Relaxed structures from a DFT study of a Si dangling bond (backed by three Si) near the interface of La-doped HfO2/SiO2 on Si(001)

They can include metastable forms and reference structures, such as a clean host or a free molecule. Learned potentials proposed many of the starting structures, and made any amorphous part.

A periodic cell (H7Hf58La8O256Si244, net moment 1 μB), relaxed in HSE06:
573
Lattice="10.8885 10.8885 0 -10.8885 10.8885 0 -0.2157 0.2866 38.3443" pbc="T T T"
Si -3.541 12.388 0.16
Si 7.347 12.388 0.16
Si -4.465 6.603 0.343
Si 6.424 6.603 0.343
Si -7.34 9.473 0.3
Si 3.548 9.473 0.301
Si -1.643 3.965 0.469
Si 4.297 4.354 0.531
Si 1.63 7.02 0.471
Si -0.958 10.037 0.528
Si 9.931 10.037 0.527
Si -1.642 14.853 0.471
Si 4.297 15.242 0.531
Si 1.631 17.909 0.471
Si 0.677 0.952 0.632
Si 0.677 11.84 0.634
Si -5.581 8.323 1.535
Si 5.308 8.323 1.536
Si -5.357 13.515 1.511
Si 5.532 13.515 1.511
Si -2.874 5.507 1.713
Si -0.016 8.215 1.677
Si -2.874 16.396 1.713
Si -0.016 19.104 1.676
Si -0.14 2.779 1.831
Si -8.389 10.927 1.785
Si 2.5 10.927 1.787
Si -2.653 10.98 1.816
Si 8.236 10.98 1.815
Si -0.141 13.667 1.833
Si 2.763 5.525 1.862
Si 2.763 16.414 1.861
Si -6.854 12.305 2.941
Si 4.035 12.305 2.942
Si -1.451 6.876 2.997
Si -4.171 9.595 2.966
Si 6.718 9.595 2.966
Si -4.16 14.943 3.044
Si 6.729 14.943 3.044
Si -1.45 17.765 2.997
Si 1.31 4.143 3.085
Si -6.815 6.979 3.113
Si 4.074 6.979 3.113
Si 1.31 15.032 3.086
Si 1.257 9.536 3.18
Si 1.257 20.425 3.178
Si -1.454 1.484 3.257
Si -1.454 12.372 3.258
Si 2.694 2.764 4.386
Si -5.49 5.499 4.389
Si -0.088 5.521 4.393
Si 5.398 5.499 4.39
Si -2.81 8.233 4.362
Si 8.08 8.234 4.362
Si -5.531 10.947 4.356
Si 5.359 10.947 4.356
Si 2.695 13.653 4.385
Si -0.088 16.411 4.393
Si 2.662 8.228 4.504
Si -0.075 10.944 4.504
Si 10.814 10.944 4.503
Si -2.845 13.707 4.535
Si 8.045 13.706 4.534
Si 2.662 19.118 4.503
Si 4.011 4.158 5.749
Si 4.012 15.048 5.75
Si 1.332 1.419 5.795
Si -1.428 4.183 5.803
Si -4.124 6.851 5.757
Si 1.273 6.851 5.794
Si 6.765 6.852 5.756
Si -6.858 9.615 5.791
Si -1.47 9.574 5.78
Si 4.032 9.615 5.79
Si 9.42 9.575 5.78
Si -4.212 12.295 5.796
Si 1.333 12.309 5.795
Si 6.679 12.294 5.796
Si -1.428 15.073 5.802
Si 1.273 17.741 5.793
Si -0.064 2.793 7.126
Si 2.643 5.486 7.13
Si -5.501 8.22 7.114
Si -0.084 8.233 7.136
Si 5.389 8.22 7.115
Si -2.819 10.936 7.129
Si 8.072 10.937 7.131
Si -5.549 13.685 7.142
Si -0.064 13.684 7.124
Si 5.342 13.686 7.141
Si 2.643 16.378 7.128
Si -0.084 19.124 7.137
Si -2.777 5.529 7.167
Si -8.212 10.953 7.17
Si 2.678 10.954 7.168
Si -2.777 16.419 7.167
Si 1.289 4.139 8.496
Si -1.422 6.89 8.517
Si 4.014 6.859 8.47
Si -4.16 9.582 8.492
Si 1.293 9.584 8.5
Si 6.731 9.583 8.493
Si -6.887 12.332 8.524
Si -1.444 12.308 8.465
Si 4.005 12.333 8.523
Si 9.444 12.308 8.471
Si -4.158 15.034 8.49
Si 1.289 15.032 8.494
Si 6.732 15.033 8.492
Si 4.013 17.749 8.472
Si -1.421 17.781 8.517
Si 1.292 20.473 8.506
Si -0.058 0.095 9.844
Si -0.052 5.518 9.845
Si 5.369 5.509 9.849
Si -5.497 10.97 9.845
Si -0.058 10.983 9.835
Si 5.397 10.972 9.845
Si -2.824 13.639 9.843
Si -0.051 16.412 9.846
Si 5.37 16.398 9.848
Si 2.614 2.777 9.875
Si -2.797 8.242 9.857
Si 2.658 8.202 9.852
Si 8.093 8.243 9.86
Si 8.066 13.64 9.851
Si 2.618 13.671 9.867
Si 2.658 19.091 9.858
Si -1.421 4.119 11.134
Si -1.424 15.01 11.124
Si 1.315 6.835 11.243
Si -4.149 6.87 11.207
Si -6.859 9.606 11.163
Si -1.437 9.64 11.166
Si 4.033 9.605 11.155
Si 9.451 9.64 11.174
Si -6.89 15.018 11.188
Si 3.998 15.02 11.187
Si -4.15 17.758 11.208
Si 1.268 1.438 11.273
Si -4.187 12.314 11.275
Si 1.27 12.331 11.257
Si 6.702 12.315 11.284
Si 1.316 17.724 11.253
Si -2.785 5.426 12.482
Si -5.501 8.279 12.531
Si -0.077 8.277 12.486
Si 5.386 8.281 12.532
Si 2.704 10.95 12.537
Si -2.786 16.309 12.48
Si -0.08 19.166 12.496
Si -0.121 2.835 12.608
Si 2.674 5.42 12.61
Si -8.191 10.947 12.559
Si -2.755 10.972 12.593
Si 8.133 10.969 12.605
Si -5.627 13.667 12.627
Si -0.123 13.73 12.587
Si 5.257 13.67 12.63
Si 2.676 16.303 12.617
Si -1.404 6.821 13.746
Si -1.405 17.701 13.745
Si -6.839 6.876 13.846
Si 4.048 6.877 13.844
Si 1.297 9.634 13.838
Si -9.601 9.626 13.869
Si -4.119 9.607 13.931
Si 6.763 9.607 13.94
Si -4.193 15.031 13.887
Si 6.693 15.037 13.885
Si -1.476 1.501 14.009
Si 1.305 4.064 14.048
Si -1.466 12.394 13.984
Si 1.3 14.938 14.047
Si -6.978 12.303 14.084
Si 3.899 12.302 14.081
Si -10.539 11.398 15.046
Si 0.234 5.847 15.12
Si -2.956 7.91 15.081
Si 2.48 8.053 15.102
Si 0.311 11.351 15.076
Si 0.233 16.724 15.122
Si -2.96 18.789 15.076
Si 2.482 18.929 15.115
Si -5.259 5.784 15.182
Si -5.264 16.667 15.178
Si -5.263 11.178 15.271
Si 5.614 11.184 15.275
Si -3.123 13.503 15.312
Si 7.753 13.511 15.317
Si -8.881 13.079 15.399
Si 1.983 13.054 15.408
O 1.35 6.963 15.548
O -4.1 6.874 15.634
O -4.105 17.755 15.631
O 1.356 17.832 15.554
O -4.189 12.327 15.747
O 6.683 12.338 15.75
O -2.03 8.37 16.349
O -2.026 19.241 16.34
H -0.098 10.852 16.405
H -5.869 16.099 16.409
H 5.027 16.105 16.414
O -7.711 8.578 16.488
O 3.174 8.59 16.477
O -0.399 5.426 16.555
O -5.823 10.447 16.62
O 5.047 10.467 16.629
O -0.403 16.302 16.555
O -2.686 3.433 16.662
O -2.68 14.306 16.666
O 2.053 2.366 17.064
O 2.029 13.235 17.075
Si -7.082 9.771 17.361
Si 3.794 9.775 17.364
O -8.212 10.849 17.663
O 2.652 10.837 17.684
Si -1.977 8.311 17.946
Si -1.982 19.185 17.937
Si -0.369 5.629 18.136
Si -0.371 16.507 18.137
Si -2.759 3.976 18.181
Si -2.76 14.852 18.184
Si -8.983 12.137 18.268
Si 1.914 12.138 18.303
O -3.649 5.32 18.353
O -1.438 9.734 18.427
O 9.437 9.722 18.413
O -3.656 16.193 18.354
O 0.355 0.784 18.498
O -1.004 7.103 18.539
O -3.449 7.981 18.511
O 7.433 7.965 18.497
O -1.007 17.981 18.538
O 0.37 11.7 18.601
O -1.276 4.411 18.69
O -1.278 15.291 18.693
O 1.106 5.598 18.786
O -6.571 9.163 18.773
O 4.315 9.158 18.769
O 1.105 16.481 18.785
O -5.691 6.711 19.084
O 5.194 6.704 19.085
O -3.396 13.686 19.076
O 7.49 13.697 19.068
Si -4.073 6.639 19.196
Si -4.076 17.515 19.192
Si -0.576 10.676 19.427
Si 10.317 10.674 19.382
O -8.37 12.562 19.697
O 2.569 12.574 19.709
Si -6.612 7.857 19.751
Si 4.277 7.854 19.75
O -5.197 11.894 19.891
O 5.696 11.898 19.882
O 2.808 7.217 20.015
O 2.807 18.106 20.01
O 3.205 4.657 20.134
Si 2.049 5.78 20.087
O 3.207 15.548 20.132
Si 2.05 16.668 20.084
O 0.326 9.573 20.248
O 0.342 20.475 20.212
Si -4.338 13.184 20.28
Si 6.551 13.19 20.271
O -1.528 11.461 20.428
O 9.382 11.468 20.395
O -3.602 6.673 20.74
O -5.294 14.478 20.676
O 5.597 14.481 20.674
O -3.602 17.556 20.734
O -8.006 9.874 20.872
O 2.878 9.881 20.868
O -5.777 8.473 21.02
O 5.112 8.475 21.016
Hf -6.138 10.601 21.067
Hf 4.752 10.606 21.056
O 0.579 3.111 21.264
O 0.589 13.997 21.262
Si -6.625 15.188 21.308
Si 4.266 15.19 21.305
O 1.059 5.675 21.393
O 1.06 16.562 21.39
La -0.948 7.425 21.499
Si -9.479 9.786 21.46
Si 1.415 9.783 21.477
La -0.951 18.307 21.491
O -1.392 5.024 21.592
O 8.486 9.184 21.648
O -3.436 13.003 21.616
O 7.46 13.007 21.602
O -1.39 15.905 21.592
O -2.409 9.184 21.662
Hf -8.772 12.847 21.652
Hf 2.126 12.846 21.661
Si 0.05 4.43 21.98
Si 0.054 15.314 21.978
O 4.9 5.575 22.065
Hf -2.526 11.183 22.109
Hf 8.375 11.187 22.075
O 4.902 16.466 22.062
O -9.816 11.194 22.211
O 1.078 11.194 22.223
Hf -4.102 8.311 22.332
Hf 6.789 8.319 22.328
O -4.558 10.411 22.334
O 6.343 10.416 22.308
O -6.976 11.813 22.341
O 3.922 11.809 22.345
La -3.566 4.635 22.444
O 1.085 8.552 22.422
O -7.424 14.291 22.373
O 3.47 14.293 22.374
La -3.566 15.524 22.442
O 1.066 19.446 22.405
O -3.07 17.702 23.15
O -3.072 6.809 23.157
O -1.269 11.467 23.547
O 9.615 11.473 23.527
O 0.028 4.175 23.562
O 0.032 15.057 23.56
O 2.647 6.821 23.698
O 2.647 17.724 23.682
O -0.675 7.456 23.764
O -5.597 8.132 23.828
O 5.29 8.137 23.823
O -0.676 18.341 23.76
Hf 4.487 6.372 23.917
O -8.937 12.869 23.912
O 1.962 12.868 23.917
Hf 4.482 17.259 23.915
O -5.1 13.378 24.1
O 5.798 13.37 24.105
Hf -6.902 12.628 24.224
Hf 3.996 12.62 24.229
O -3.335 9.115 24.346
O 7.552 9.114 24.34
O -4.728 5.103 24.42
Hf 1.157 7.881 24.44
O -4.72 15.996 24.422
Hf 1.155 18.774 24.43
Hf 0.453 0.811 24.509
Hf 0.463 11.699 24.52
O -9.553 9.936 24.947
Hf -2.246 7.485 24.982
O 1.341 9.931 24.955
O -6.724 10.794 25.032
O 4.171 10.788 25.036
Hf -2.246 18.373 24.977
Hf -5.022 9.715 25.292
Hf 5.872 9.709 25.299
O 0.791 6.059 25.45
O 0.796 16.949 25.439
Hf -0.167 4.308 25.525
Hf -0.165 15.198 25.523
O -1.888 5.49 25.579
O -1.886 16.381 25.579
O -0.496 2.158 25.732
O -0.489 13.05 25.735
Hf -4.875 14.526 25.761
Hf 6.014 14.525 25.763
O 4.178 5.896 25.86
O 4.171 16.791 25.857
O -6.67 13.569 26.186
O 4.221 13.567 26.187
O 2.231 7.953 26.297
O -1.064 8.48 26.262
O 2.226 18.847 26.29
O -1.067 19.372 26.257
O -3.162 13.861 26.408
O 7.728 13.87 26.419
O -6.081 8.661 26.588
O 4.808 8.656 26.592
Hf -8.118 9.89 26.574
Hf 2.774 9.885 26.579
O -4.222 10.884 26.67
O 6.672 10.88 26.675
O -8.963 11.768 26.742
O 1.929 11.767 26.739
O 1.523 4.031 26.802
Hf 2.317 5.961 26.783
O -3.468 7.387 26.819
O 1.521 14.925 26.802
Hf 2.312 16.856 26.783
O -3.469 18.277 26.815
O -4.575 5.033 27.322
O -4.569 15.918 27.324
Hf -1.706 1.984 27.447
Hf 5.397 6.846 27.361
Hf -5.494 6.851 27.358
Hf -1.706 12.872 27.444
O -1.001 4.097 27.537
Hf -2.592 5.442 27.538
O -1.003 14.986 27.536
Hf -2.588 16.336 27.539
O -1.197 10.915 27.762
O 9.691 10.914 27.763
Hf -7.666 12.858 27.844
Hf 3.224 12.855 27.845
Hf -1.874 8.788 28.023
O -6.808 10.877 27.972
O 4.083 10.875 27.974
Hf -1.874 19.681 28.021
O 3.792 5.962 28.297
O 3.79 16.856 28.295
O 1.09 6.147 28.413
O -9.152 9.564 28.442
O 1.737 9.564 28.443
O 1.086 17.039 28.413
Hf -4.725 11.222 28.555
Hf 6.165 11.22 28.559
O -1.662 6.803 28.695
O -1.662 17.697 28.694
O -0.126 2.144 28.804
Hf 0.692 4.064 28.799
O -0.125 13.033 28.802
Hf 0.692 14.952 28.797
O -3.27 12.671 28.948
O 7.618 12.669 28.952
O -3.469 9.595 29.05
O 7.42 9.593 29.053
O -5.841 12.997 29.076
O 5.048 12.996 29.077
O 2.524 14.264 29.148
O 2.525 3.376 29.15
Hf -10.527 11.064 29.175
Hf 0.361 11.063 29.173
O -5.11 7.217 29.308
O 5.78 7.213 29.31
O -2.868 4.646 29.428
O -2.865 15.537 29.429
O -0.526 9.16 29.503
O -0.526 20.05 29.503
O -8.606 11.81 29.597
O 2.283 11.809 29.596
Hf 1.159 7.738 29.719
Hf 1.157 18.629 29.719
O -7.675 8.011 29.856
O 3.215 8.01 29.852
Hf -7.63 10.036 29.988
Hf 3.258 10.034 29.991
Hf -4.184 14.177 30.143
Hf 6.702 14.176 30.145
Hf 4.133 6.164 30.246
O -5.622 10.198 30.166
O 5.266 10.197 30.169
Hf 4.133 17.054 30.244
O -5.785 15.309 30.526
O 5.102 15.309 30.525
O -0.044 4.632 30.654
Hf -4.419 8.61 30.651
Hf 6.47 8.608 30.653
O -0.044 15.521 30.654
O 2.182 5.766 30.849
Hf -1.796 5.89 30.805
O 2.184 16.651 30.849
Hf -1.795 16.778 30.807
O -2.773 7.614 30.912
O -2.773 18.502 30.915
O -0.167 7.139 31.024
O -0.167 18.028 31.026
O -0.089 0.536 31.176
O 1.5 9.247 31.216
O -0.088 11.422 31.175
La -7.305 13.243 31.16
La 3.583 13.242 31.161
O 1.497 20.14 31.215
O -4.787 12.899 31.663
O 6.1 12.899 31.664
O 1.185 2.899 31.762
O -3.022 4.265 31.839
Si 1.338 4.672 31.807
O -5.769 7.416 31.764
O 5.118 7.416 31.765
O 1.184 13.786 31.761
O -3.021 15.153 31.839
Si 1.338 15.559 31.807
O -7.535 10.894 31.874
O 3.352 10.894 31.876
La -1.109 8.946 32.003
La -1.11 19.836 32.003
Si 0.054 1.788 32.193
Si 0.054 12.675 32.193
O -1.439 2.345 32.311
O -1.44 13.23 32.31
O -3.619 9.579 32.48
O 7.27 9.579 32.481
O 2.946 4.295 32.561
O 2.945 15.181 32.563
O -1.616 6.551 32.937
O -1.617 17.437 32.938
Si -2.405 3.393 33.063
Hf -8.59 9.701 33.076
Hf 2.298 9.7 33.078
Si -2.405 14.279 33.063
O 0.658 5.226 33.155
O 0.658 16.114 33.155
Si -6.249 7.43 33.328
Si 4.639 7.429 33.33
Si -4.856 12.851 33.284
Si 6.032 12.851 33.286
O -7.772 7.941 33.372
O 3.117 7.94 33.375
O -6.066 13.916 33.629
O 4.823 13.917 33.631
O 0.521 1.32 33.696
O 0.521 12.207 33.695
Si 3.978 4.442 33.796
O 4.792 5.857 33.767
O -5.097 11.341 33.811
O 5.791 11.341 33.812
Si 3.978 15.331 33.797
O 4.79 16.746 33.766
Si -0.742 5.608 33.878
O 0.304 9.72 33.882
Si -4.394 9.853 33.885
Si 6.494 9.853 33.885
O -3.506 13.452 33.907
O 7.383 13.453 33.907
Si -0.741 16.495 33.878
O 0.304 20.609 33.882
O -1.573 4.237 34.136
O -5.37 8.556 34.106
O 5.519 8.556 34.107
O -1.571 15.122 34.135
O -7.829 10.674 34.636
O 3.06 10.672 34.638
Si -10.84 11.074 34.783
Si 0.048 11.074 34.783
O 3.263 4.433 35.213
O -3.49 9.881 35.242
O 7.399 9.88 35.242
O 3.264 15.323 35.215
O -0.376 6.182 35.337
O -1.46 11.403 35.274
O 9.429 11.403 35.274
O -0.376 17.068 35.337
Si -8.272 11.291 36.03
Si 2.617 11.291 36.031
O -9.891 10.999 36.09
O 0.998 11 36.09
O -8.145 12.906 36.062
O 2.744 12.906 36.06
Si 2.507 3.58 36.338
Si -2.638 10.811 36.255
Si 8.251 10.811 36.255
Si 2.508 14.468 36.339
O 0.966 4.077 36.356
O 0.966 14.964 36.356
Si 0.094 5.413 36.673
Si 0.094 16.301 36.674
O -3.627 11.864 37.044
O 7.261 11.864 37.043
O -7.422 10.63 37.255
O 3.466 10.631 37.257
H -4.048 7.412 37.45
H 6.841 7.412 37.45
O -1.844 9.961 37.392
O 9.045 9.96 37.391
O -1.195 4.976 37.525
O 0.936 6.497 37.501
O -1.194 15.864 37.526
O 0.937 17.385 37.5
H 0.807 1.789 37.659
O 3.173 3.934 37.744
H 0.808 12.677 37.66
O 3.173 14.821 37.745
O -2.872 3.119 38.217
O 5.098 5.753 38.223
O 2.412 8.47 38.249
O -2.872 14.008 38.217
O 5.097 16.641 38.223
O 2.412 19.358 38.248
